Relaxed structures from a DFT study of interstitial H near the interface of amorphous Al2O3 on amorphous In3GaZn2O8

They can include metastable forms and reference structures, such as a clean host or a free molecule. Learned potentials proposed many of the starting structures, and made any amorphous part.

A periodic cell (Al52Ga10HIn30O158Zn20, net moment 1 μB), relaxed in r2SCAN:
271
Lattice="11 0 0 0 11 0 0 0 26.1985" pbc="T T T"
O 7.547 9.498 0.23
O 0.35 10.1 0.192
In 8.243 3.544 0.389
In 2.554 3.766 0.621
O 5.55 7.179 0.605
Zn 6.951 0.262 0.809
Zn 3.6 0.361 0.755
O 9.225 5.212 0.994
Ga 5.731 5.288 1.038
O 5.976 3.209 1.14
In 3.473 7.473 1.087
O 1.324 7.755 1.144
In 9.402 9.137 1.074
O 3.854 5.235 1.403
In 0.093 6.051 1.403
Zn 0.046 2.449 1.61
O 9.179 2.264 1.705
O 3.273 9.697 1.72
O 3.291 2.057 1.892
Zn 1.337 9.739 1.948
O 1.036 4.008 2.252
O 5.855 0.133 2.418
O 9.435 7.516 2.398
O 0.855 0.818 2.555
O 8.848 10.55 2.56
O 6.519 5.644 2.748
Zn 8.452 5.753 2.702
In 5.329 2.141 2.787
O 3.939 7.277 3.152
Zn 4.115 5.199 3.408
Ga 10.319 0.123 3.503
Ga 2.342 1.56 3.451
Zn 8.864 2.743 3.532
O 0.561 6.531 3.602
O 0.23 9.462 3.612
In 4.281 9.478 3.552
O 7.152 1.989 3.945
O 9.429 4.526 4.003
Ga 10.18 7.751 4.109
In 7.257 10.719 4.14
O 4.69 3.533 4.208
O 6.144 8.946 4.211
O 3.563 0.403 4.259
In 0.634 4.457 4.305
Zn 2.31 7.138 4.273
O 10.021 1.515 4.623
In 6.396 6.904 4.567
O 2.643 5.306 4.816
O 1.759 2.595 4.862
O 8.524 7.14 5.003
O 2.949 8.737 5.197
Zn 1.173 9.496 5.344
In 6.304 2.891 5.638
O 8.822 10.172 5.573
O 6.826 5.004 5.685
O 10.838 8.11 5.884
Zn 4.302 0.519 6.041
O 6.354 0.526 6.006
In 8.937 5.018 6.044
In 3.136 3.886 6.166
O 0.087 4.837 6.313
O 5.156 6.959 6.285
In 9.084 1.048 6.482
Zn 1.157 1.574 6.46
O 4.506 2.383 6.634
O 8.124 2.979 6.788
In 8.855 8.429 6.84
O 1.267 10.654 6.831
Zn 0.375 6.577 7.049
In 3.86 8.285 7.107
Zn 5.832 5.486 7.316
O 10.616 1.842 7.527
O 9.337 6.447 7.642
O 4.281 10.341 7.636
O 2.085 2.844 7.702
O 1.768 7.776 7.854
O 7.131 8.803 7.985
In 6.396 10.81 8.033
O 4.142 4.714 8.08
Ga 0.898 9.488 8.174
O 8.311 0.608 8.453
In 3.935 2.551 8.712
O 10.144 9.153 8.729
In 7.745 2.794 8.891
O 6.802 4.833 8.937
O 5.887 1.729 8.984
In 0.326 3.007 9.013
Zn 8.616 5.619 9.226
O 4.316 8.052 9.232
O 9.456 3.898 9.743
Zn 2.272 7.518 9.79
O 1.737 9.694 9.822
In 3.861 10.15 9.844
In 6.503 8.158 9.86
In 4.803 5.214 10.036
O 3.143 1.133 10.069
In 9.175 0.117 10.278
Ga 10.131 8.06 10.265
O 5.988 10.184 10.313
O 1.715 3.667 10.39
O 8.47 7.218 10.388
O 10.744 1.438 10.46
O 0.502 6.894 10.562
Zn 1.354 0.429 10.698
O 4.541 3.287 10.768
Zn 5.93 1.824 10.992
O 7.913 1.783 10.969
O 3.166 6.287 11.044
O 5.984 6.513 11.166
O 9.896 9.468 11.535
Ga 2.895 2.674 11.565
In 1.375 5.268 11.703
In 9.346 3.06 11.85
O 3.651 9.465 11.957
Zn 7.835 6.362 12.084
In 4.45 7.452 12.303
O 1.96 1.248 12.381
Zn 5.524 10.335 12.449
O 7.927 4.527 12.615
O 5.168 1.185 12.665
O 10.786 4.308 12.719
O 2.703 4.027 12.846
O 6.17 8.588 12.768
Ga 9.966 8.721 13.245
O 9.931 1.405 13.268
O 8.654 7.441 13.495
In 2.426 9.371 13.622
Ga 0.738 1.295 13.72
O 0.65 8.081 13.685
O 3.366 7.454 14.023
Ga 5.655 2.05 14.174
O 5.456 3.908 14.155
Al 7.242 4.192 14.181
Zn 3.639 4.598 14.334
O 7.486 2.433 14.378
Al 0.083 4.136 14.439
In 7.145 8.502 14.572
O 1.234 10.768 14.593
In 8.568 0.7 14.678
O 9.46 9.761 14.728
O 6.652 10.607 14.656
O 1.273 5.367 14.814
O 0.821 2.64 14.95
Al 0.816 7.028 15.106
O 9.608 4.324 15.413
O 7.275 5.578 15.36
O 3.192 9.434 15.651
O 5.202 1.558 15.931
O 4.007 5.794 15.903
O 10.198 7.193 15.871
Al 3.678 7.671 15.876
O 5.652 7.664 15.901
Al 8.955 5.896 16
Al 6.195 0.111 16.316
O 2.994 3.541 16.311
Al 9.785 8.917 16.303
Al 1.891 10.467 16.276
Al 5.729 5.836 16.401
O 1.959 7.13 16.409
Al 2.255 5.262 16.584
O 8.081 8.485 16.607
Al 1.39 2.64 16.696
O 7.911 0.458 16.761
O 2.152 1.083 16.875
H 10.272 1.132 16.887
O 0.288 9.723 16.932
Al 4.513 2.882 16.974
O 0.626 4.281 17.132
O 10.592 1.975 17.216
O 5.728 4.172 17.219
Al 9.801 3.685 17.343
O 5.533 9.856 17.34
Al 6.537 8.264 17.479
O 8.872 5.25 17.648
O 8.081 2.927 17.781
O 3.97 7.769 17.875
O 6.595 6.418 17.951
Al 7.258 4.47 18.125
O 2.619 10.204 18.196
Al 7.938 1.28 18.337
O 2.533 5.344 18.369
Al 4.146 9.422 18.351
O 4.231 2.017 18.456
Al 2.57 1.099 18.736
Al 0.849 9.624 18.674
O 1.537 2.612 18.765
Al 2.723 6.991 18.882
O 6.485 0.633 19.128
Al 1.12 4.42 19.068
O 10.217 3.549 19.188
O 1.344 8.027 19.187
O 6.821 8.574 19.228
O 10.159 9.129 19.271
O 9.326 0.905 19.363
Al 10.9 1.892 19.405
O 0.83 0.25 19.489
O 0.049 5.808 19.451
Al 7.206 6.838 19.689
O 7.472 4.771 19.875
Al 9.438 5.081 19.923
Al 10.661 7.477 19.919
Al 5.088 1.571 19.97
O 8.913 6.853 20.038
O 4.544 9.405 20.133
Al 6.384 10.02 20.293
Al 9.464 10.384 20.259
O 3.361 0.893 20.407
O 3.433 6.818 20.507
O 1.84 4.353 20.869
O 5.926 6.436 20.867
O 5.907 2.868 20.96
O 7.967 10.239 21.073
O 0.453 1.948 21.187
Al 6.122 4.677 21.309
Al 4.815 7.8 21.28
Al 0.951 0.247 21.425
O 5.582 0.401 21.37
O 2.058 9.864 21.524
Al 3.786 10.495 21.49
O 9.814 4.694 21.623
Al 2.934 5.542 21.607
O 0.117 7.485 21.637
O 10.415 10.454 21.715
Al 1.355 3.132 22.047
O 6.157 8.823 21.96
O 4.352 4.617 22.183
Al 6.498 1.714 22.299
Al 1.677 8.199 22.373
Al 0.091 5.797 22.514
O 3.611 8.324 22.56
O 8.16 2.311 22.674
Al 7.54 9.604 22.663
O 7.166 4.88 22.821
O 1.877 6.346 22.771
Al 8.797 4.106 22.948
O 2.753 2.451 22.968
O 0.626 4.074 23.305
O 3.97 10.95 23.286
O 1 0.473 23.402
Al 10.442 10.042 23.413
Al 4.125 3.439 23.491
O 8.97 8.936 23.467
O 7.011 0.112 23.564
O 5.569 2.42 23.674
O 9.827 5.919 23.787
Al 2.635 0.905 23.855
O 0.736 8.854 23.852
O 4.977 6.462 24.058
Al 6.524 5.786 24.223
Al 4.113 7.93 24.194
Al 8.531 1.534 24.255
Al 5.394 10.823 24.349
Al 9.226 7.411 24.416
O 9.822 0.354 24.556
O 9.321 3.383 24.581
O 7.525 7.141 24.827
O 5.355 9.117 24.807
Al 0.048 3.891 24.939
Al 0.519 0.642 25.349
O 3.984 3.415 25.276
O 2.789 8.063 25.331
O 2.336 0.655 25.534
O 7.443 1.809 25.644
Al 5.662 2.61 25.58
O 6.563 4.626 25.563
Al 0.996 8.44 25.614
O 5.17 0.788 25.822
O 0.44 2.368 25.845
O 10.24 7.804 25.797
Al 6.52 8.233 25.819
O 1.002 4.987 25.946

A periodic cell (Al52Ga10HIn30O158Zn20, charge -1), relaxed in r2SCAN:
271
Lattice="11 0 0 0 11 0 0 0 26.1985" pbc="T T T"
O 7.537 9.47 0.238
O 0.33 10.061 0.19
In 8.215 3.519 0.418
O 5.523 7.15 0.605
In 2.544 3.74 0.652
Zn 6.964 0.246 0.828
Zn 3.592 0.342 0.78
O 9.212 5.189 0.986
Ga 5.717 5.263 1.052
In 3.447 7.448 1.106
In 9.391 9.096 1.095
O 5.961 3.181 1.153
O 1.296 7.724 1.151
O 3.841 5.212 1.417
In 0.089 6.003 1.432
Zn 0.037 2.397 1.634
O 9.166 2.238 1.711
O 3.265 9.67 1.726
O 3.283 2.035 1.908
Zn 1.328 9.716 1.957
O 1.019 3.972 2.26
O 5.859 0.112 2.42
O 9.442 7.477 2.41
O 0.856 0.775 2.575
O 8.855 10.527 2.564
O 6.523 5.623 2.746
Zn 8.458 5.717 2.716
In 5.32 2.114 2.816
O 3.936 7.261 3.155
Zn 4.143 5.2 3.431
Ga 2.342 1.522 3.472
Zn 8.874 2.726 3.546
Ga 10.313 0.074 3.552
O 0.576 6.494 3.608
O 0.236 9.421 3.621
In 4.297 9.455 3.557
O 7.159 1.97 3.944
O 9.447 4.508 4.012
Ga 10.202 7.715 4.123
O 4.716 3.533 4.226
O 6.168 8.924 4.202
In 7.274 10.701 4.158
O 3.61 0.398 4.258
In 0.655 4.422 4.33
Zn 2.319 7.118 4.299
O 10.045 1.513 4.62
In 6.434 6.887 4.583
O 2.655 5.285 4.823
O 1.79 2.571 4.881
O 8.556 7.126 5.021
O 2.969 8.725 5.199
Zn 1.192 9.474 5.357
In 6.351 2.882 5.65
O 8.893 10.165 5.55
O 6.866 4.991 5.698
O 10.878 8.075 5.895
Zn 4.357 0.502 6.046
O 6.407 0.504 6.023
In 8.973 5.003 6.071
In 3.191 3.878 6.174
O 0.116 4.814 6.334
O 5.163 6.919 6.268
In 9.148 1.038 6.496
Zn 1.225 1.557 6.505
O 4.558 2.365 6.641
O 8.174 2.968 6.792
O 1.273 10.632 6.842
In 8.907 8.422 6.855
Zn 0.411 6.551 7.085
In 3.89 8.256 7.108
Zn 5.885 5.49 7.337
O 10.671 1.85 7.548
O 4.334 10.313 7.624
O 2.149 2.843 7.722
O 9.381 6.438 7.663
O 1.804 7.755 7.871
O 7.176 8.772 7.981
O 4.202 4.706 8.104
In 6.459 10.796 8.058
Ga 0.925 9.459 8.19
O 8.376 0.595 8.458
In 4.024 2.565 8.721
O 10.18 9.133 8.773
In 7.812 2.799 8.897
O 5.959 1.727 9.018
In 0.39 3.035 9.021
O 6.86 4.854 8.962
O 4.364 8.004 9.228
Zn 8.679 5.632 9.267
O 9.527 3.912 9.755
Zn 2.343 7.522 9.811
O 1.789 9.706 9.817
In 3.913 10.14 9.796
In 6.576 8.106 9.867
O 3.227 1.139 10.052
In 4.868 5.249 10.06
In 9.245 0.131 10.293
Ga 10.184 8.062 10.334
O 6.044 10.136 10.271
O 1.792 3.667 10.417
O 10.824 1.461 10.486
O 8.54 7.186 10.481
Zn 1.435 0.464 10.645
O 0.588 6.926 10.604
O 4.623 3.312 10.793
O 8.003 1.811 10.961
Zn 6.036 1.921 11.054
O 3.24 6.308 11.11
O 6.042 6.51 11.257
Ga 2.993 2.684 11.565
O 9.93 9.497 11.575
In 1.462 5.281 11.72
In 9.414 3.083 11.863
O 3.693 9.478 11.905
Zn 7.88 6.326 12.203
Zn 5.592 10.349 12.301
O 2.136 1.187 12.376
In 4.503 7.488 12.364
O 5.394 1.164 12.708
O 10.818 4.416 12.684
O 7.957 4.46 12.719
O 6.216 8.644 12.793
O 2.77 4.008 12.879
O 10.072 1.491 13.299
Ga 9.909 8.845 13.317
In 2.376 9.487 13.488
Ga 0.884 1.398 13.649
O 8.649 7.504 13.591
O 0.611 8.216 13.749
O 3.373 7.709 14.062
O 5.593 3.652 14.296
Al 7.349 4.081 14.322
Ga 5.938 1.747 14.356
Al 0.074 4.245 14.404
Zn 3.781 4.276 14.405
In 7.145 8.661 14.613
O 1.26 10.835 14.6
O 7.682 2.328 14.675
O 0.927 2.776 14.835
O 1.222 5.49 14.847
O 9.369 9.891 14.8
O 6.309 10.596 14.933
In 9.283 1.107 15.218
Al 0.752 7.147 15.153
O 9.548 4.417 15.311
O 7.223 5.571 15.398
O 3.408 9.744 15.69
O 3.985 5.806 15.83
O 4.863 1.466 15.906
Al 3.695 7.686 15.863
O 5.596 7.714 15.926
Al 8.903 5.956 16.015
O 10.156 7.268 15.963
Al 4.928 10.688 15.998
O 2.932 3.566 16.304
Al 1.829 10.519 16.293
Al 5.693 5.833 16.402
O 1.981 7.279 16.375
Al 9.69 9.011 16.373
Al 2.229 5.292 16.509
H 7.476 10.817 16.466
Al 1.228 2.633 16.631
O 8.007 8.463 16.643
O 10.409 2.015 16.79
O 8.262 0.17 16.926
O 2.083 1.12 16.901
O 0.285 9.719 16.929
Al 4.423 2.855 16.973
O 0.562 4.302 17.112
O 5.645 4.151 17.228
Al 9.746 3.62 17.295
Al 6.451 8.284 17.509
O 5.401 9.867 17.482
O 8.801 5.174 17.624
O 7.97 2.828 17.749
O 3.917 7.75 17.911
O 6.526 6.416 17.956
Al 7.193 4.391 18.109
O 2.567 10.206 18.206
O 2.466 5.35 18.314
Al 7.908 1.201 18.368
O 4.16 2.025 18.49
Al 4.052 9.368 18.491
Al 0.8 9.619 18.68
Al 2.5 1.114 18.757
O 1.403 2.582 18.762
Al 2.666 6.964 18.894
Al 1.058 4.407 19.004
O 10.125 3.494 19.149
O 6.466 0.599 19.186
O 1.294 8.013 19.19
O 6.759 8.555 19.26
O 10.105 9.115 19.259
O 9.293 0.905 19.43
O 10.991 5.775 19.435
O 0.782 0.229 19.532
Al 10.837 1.88 19.506
Al 7.144 6.806 19.674
O 7.414 4.729 19.857
Al 9.374 5.041 19.889
Al 10.603 7.448 19.906
Al 5.055 1.545 19.98
O 8.857 6.819 20.007
O 4.487 9.364 20.22
Al 6.349 10.004 20.32
Al 9.434 10.361 20.285
O 3.312 0.871 20.424
O 3.387 6.788 20.512
O 1.804 4.318 20.845
O 5.883 6.402 20.875
O 5.871 2.835 20.979
O 7.936 10.2 21.099
O 0.413 1.921 21.245
Al 6.086 4.643 21.312
Al 4.779 7.761 21.324
O 5.529 0.372 21.397
Al 0.923 0.213 21.466
O 2.03 9.831 21.546
Al 3.749 10.487 21.529
O 9.771 4.66 21.593
Al 2.889 5.507 21.601
O 0.068 7.46 21.623
O 10.386 10.415 21.74
O 6.123 8.782 21.999
Al 1.333 3.123 22.058
O 4.308 4.589 22.184
Al 6.469 1.682 22.322
Al 1.639 8.163 22.382
Al 0.036 5.77 22.493
O 3.564 8.27 22.591
O 8.132 2.291 22.685
Al 7.501 9.574 22.69
O 7.13 4.856 22.821
O 1.819 6.306 22.757
O 2.72 2.438 22.991
Al 8.774 4.108 22.956
O 0.575 4.055 23.305
O 3.932 10.925 23.318
O 0.987 0.438 23.424
Al 10.403 10.001 23.438
Al 4.1 3.424 23.509
O 8.934 8.904 23.486
O 6.965 0.084 23.57
O 5.542 2.404 23.686
O 9.751 5.887 23.75
Al 2.611 0.896 23.89
O 0.7 8.811 23.857
O 4.943 6.422 24.057
Al 6.493 5.755 24.232
Al 4.086 7.892 24.219
Al 8.535 1.546 24.271
Al 9.187 7.375 24.426
Al 5.365 10.793 24.372
O 9.797 0.331 24.561
O 9.299 3.362 24.586
O 7.489 7.112 24.838
O 5.325 9.086 24.826
Al 0.031 3.848 24.954
O 3.96 3.392 25.29
O 2.757 8.024 25.343
Al 0.495 0.605 25.366
O 2.313 0.64 25.564
O 7.428 1.786 25.65
Al 5.643 2.587 25.594
O 6.538 4.592 25.565
Al 0.966 8.399 25.625
O 5.149 0.769 25.832
O 10.212 7.765 25.794
Al 6.499 8.211 25.839
O 0.4 2.328 25.853
O 0.987 4.949 25.95

A periodic cell (Al52Ga10HIn30O158Zn20, charge +1), relaxed in r2SCAN:
271
Lattice="11 0 0 0 11 0 0 0 26.1985" pbc="T T T"
O 7.536 9.477 0.249
O 0.33 10.067 0.211
In 8.23 3.521 0.415
In 2.554 3.748 0.649
O 5.535 7.162 0.617
Zn 6.931 0.24 0.813
Zn 3.595 0.339 0.777
O 9.221 5.186 1.013
Ga 5.728 5.276 1.05
In 3.462 7.457 1.103
In 9.39 9.107 1.087
O 5.978 3.196 1.157
O 1.312 7.731 1.16
O 3.852 5.219 1.421
In 0.089 6.027 1.43
Zn 0.047 2.426 1.63
O 9.18 2.24 1.718
O 3.272 9.673 1.741
O 3.295 2.038 1.915
Zn 1.336 9.713 1.958
O 1.036 3.984 2.277
O 5.85 0.115 2.435
O 9.447 7.494 2.42
O 0.864 0.792 2.56
O 8.855 10.521 2.579
Zn 8.454 5.735 2.718
In 5.333 2.125 2.799
O 6.521 5.637 2.762
O 3.938 7.263 3.168
Zn 4.126 5.191 3.418
Ga 10.331 0.097 3.507
Ga 2.34 1.538 3.468
Zn 8.874 2.735 3.54
O 0.571 6.515 3.631
O 0.248 9.442 3.638
In 4.287 9.457 3.57
O 7.166 1.972 3.943
O 9.442 4.514 4.019
Ga 10.196 7.742 4.129
In 7.267 10.7 4.146
O 4.708 3.528 4.216
O 6.156 8.924 4.211
O 3.546 0.369 4.279
In 0.648 4.439 4.327
Zn 2.317 7.126 4.295
O 10.055 1.507 4.611
In 6.411 6.89 4.58
O 2.658 5.294 4.831
O 1.774 2.577 4.884
O 8.54 7.132 5.024
O 2.965 8.711 5.234
Zn 1.196 9.485 5.37
In 6.328 2.876 5.633
O 8.843 10.161 5.576
O 6.847 4.994 5.694
O 10.851 8.106 5.914
Zn 4.31 0.499 6.047
O 6.342 0.486 5.984
In 8.958 5.016 6.058
In 3.169 3.875 6.163
O 0.104 4.832 6.33
O 5.188 6.957 6.307
In 9.168 1.043 6.467
Zn 1.196 1.57 6.505
O 4.531 2.372 6.621
O 8.164 2.957 6.741
In 8.87 8.418 6.85
O 1.258 10.643 6.858
Zn 0.397 6.57 7.065
In 3.891 8.269 7.144
Zn 5.865 5.48 7.33
O 10.655 1.855 7.577
O 4.296 10.316 7.634
O 2.131 2.847 7.711
O 9.371 6.45 7.66
O 1.792 7.764 7.886
O 7.184 8.757 8.042
In 6.423 10.762 8.003
O 4.181 4.72 8.092
Ga 0.949 9.479 8.215
O 8.347 0.557 8.368
In 3.998 2.562 8.7
In 7.786 2.769 8.833
O 10.189 9.188 8.812
O 5.945 1.718 8.907
O 6.845 4.813 8.926
In 0.407 3.04 9.053
Zn 8.642 5.609 9.236
O 4.364 8.058 9.28
O 9.474 3.86 9.66
Zn 2.308 7.496 9.818
O 1.805 9.688 9.852
In 3.937 10.144 9.877
O 3.226 1.124 10.033
In 6.572 8.194 9.968
In 9.293 0.053 10.122
In 4.854 5.194 10.062
O 6.054 10.242 10.232
Ga 10.177 8.047 10.338
O 1.843 3.735 10.383
O 8.524 7.19 10.425
O 10.813 1.405 10.456
O 0.558 6.912 10.629
Zn 1.453 0.453 10.673
O 4.651 3.243 10.733
Zn 5.991 1.66 10.906
O 7.977 1.659 10.856
O 3.227 6.297 11.069
O 6.036 6.486 11.179
Ga 2.998 2.72 11.537
O 9.852 9.508 11.523
In 9.342 2.923 11.733
In 1.46 5.301 11.843
O 3.737 9.565 12.023
Zn 7.893 6.317 12.117
O 2.079 1.278 12.343
In 4.487 7.5 12.288
O 10.868 4.018 12.424
O 7.971 4.429 12.572
O 5.393 1.246 12.698
O 6.265 8.582 12.653
Zn 5.548 10.354 12.748
O 2.911 4.036 12.847
Ga 9.912 8.902 13.279
O 9.956 1.456 13.372
O 8.691 7.505 13.501
Ga 0.812 1.455 13.615
In 2.437 9.494 13.637
O 0.626 8.365 13.71
O 0.948 5.643 14.035
O 3.395 7.543 13.997
Ga 5.779 2.077 14.231
O 5.71 3.906 14.187
Al 10.952 4.228 14.151
Al 7.544 4.295 14.26
Zn 3.851 4.548 14.327
In 7.122 8.501 14.565
O 1.247 10.951 14.596
O 6.349 10.463 14.666
O 0.908 2.882 14.758
O 9.398 9.854 14.819
O 7.652 2.49 14.915
Al 0.769 7.087 14.932
O 9.412 4.543 14.975
In 9.281 0.947 15.283
O 7.25 5.733 15.336
O 3.053 9.409 15.702
Al 3.63 7.657 15.841
H 7.509 2.593 15.892
O 4.036 5.767 15.872
Al 8.95 6.006 15.937
O 10.231 7.239 15.853
O 5.602 7.693 15.933
O 5.224 1.58 15.953
O 1.922 6.911 16.222
Al 6.132 0.047 16.289
O 2.98 3.536 16.301
Al 9.768 8.915 16.325
Al 1.807 10.529 16.282
Al 5.743 5.869 16.388
Al 1.235 2.655 16.519
O 8.078 8.408 16.616
O 10.393 2.058 16.724
Al 2.347 5.21 16.681
O 7.827 0.381 16.789
O 2.057 1.148 16.888
O 0.258 9.734 16.946
Al 4.492 2.882 16.99
O 0.611 4.333 17.022
O 5.721 4.179 17.189
Al 9.801 3.613 17.389
O 5.482 9.845 17.391
O 8.861 5.163 17.494
Al 6.522 8.274 17.487
O 7.991 2.875 17.719
O 3.845 7.758 17.856
O 6.591 6.405 17.96
Al 7.246 4.473 18.1
O 2.57 10.255 18.215
Al 7.892 1.231 18.348
O 2.53 5.318 18.436
Al 4.072 9.411 18.351
O 4.174 2.051 18.48
Al 2.507 1.138 18.735
Al 0.814 9.632 18.688
O 1.399 2.604 18.797
Al 2.694 6.978 18.947
Al 1.11 4.397 19.109
O 6.439 0.628 19.154
O 10.133 3.497 19.179
O 1.3 8.004 19.155
O 6.803 8.561 19.238
O 10.129 9.11 19.284
O 9.3 0.899 19.363
O 0.01 5.757 19.448
O 0.772 0.238 19.55
Al 10.854 1.874 19.537
Al 7.183 6.831 19.692
O 7.479 4.74 19.852
Al 10.636 7.448 19.913
Al 5.045 1.567 19.988
Al 9.404 5.046 19.971
O 8.894 6.819 20.028
O 4.502 9.381 20.136
Al 6.345 10.012 20.295
Al 9.444 10.371 20.273
O 3.313 0.899 20.417
O 3.403 6.801 20.55
O 1.816 4.333 20.904
O 5.902 6.407 20.861
O 5.89 2.854 20.975
O 7.935 10.239 21.073
O 0.41 1.932 21.271
Al 6.1 4.654 21.326
Al 4.797 7.784 21.303
O 5.536 0.386 21.383
Al 0.926 0.218 21.475
O 2.035 9.836 21.536
Al 3.756 10.492 21.493
O 9.812 4.649 21.643
O 0.115 7.445 21.626
Al 2.916 5.522 21.655
O 10.379 10.434 21.742
O 6.14 8.803 21.958
Al 1.341 3.118 22.099
O 4.333 4.593 22.207
Al 6.482 1.69 22.317
Al 1.661 8.178 22.394
Al 0.077 5.777 22.541
O 3.592 8.302 22.581
O 8.142 2.303 22.697
Al 7.517 9.593 22.663
O 7.15 4.871 22.828
O 1.856 6.328 22.811
O 2.733 2.432 23.007
Al 8.784 4.106 22.985
O 0.613 4.069 23.344
O 3.946 10.928 23.299
O 0.99 0.439 23.428
Al 10.409 10.013 23.439
Al 4.112 3.417 23.52
O 8.938 8.913 23.477
O 6.983 0.096 23.564
O 5.554 2.401 23.691
O 9.776 5.898 23.777
Al 2.621 0.879 23.887
O 0.704 8.822 23.863
O 4.956 6.442 24.066
Al 6.504 5.769 24.237
Al 4.096 7.912 24.213
Al 8.528 1.529 24.274
Al 9.197 7.39 24.428
Al 5.373 10.805 24.358
O 9.806 0.333 24.577
O 9.314 3.364 24.608
O 7.502 7.121 24.846
O 5.34 9.1 24.82
Al 0.042 3.857 24.977
O 3.976 3.394 25.303
O 2.771 8.046 25.348
Al 0.504 0.609 25.375
O 2.322 0.621 25.563
Al 5.657 2.591 25.596
O 6.553 4.607 25.574
Al 0.977 8.409 25.628
O 7.432 1.789 25.659
O 5.159 0.768 25.837
O 10.221 7.773 25.806
Al 6.504 8.219 25.834
O 0.433 2.336 25.867
O 0.993 4.96 25.976
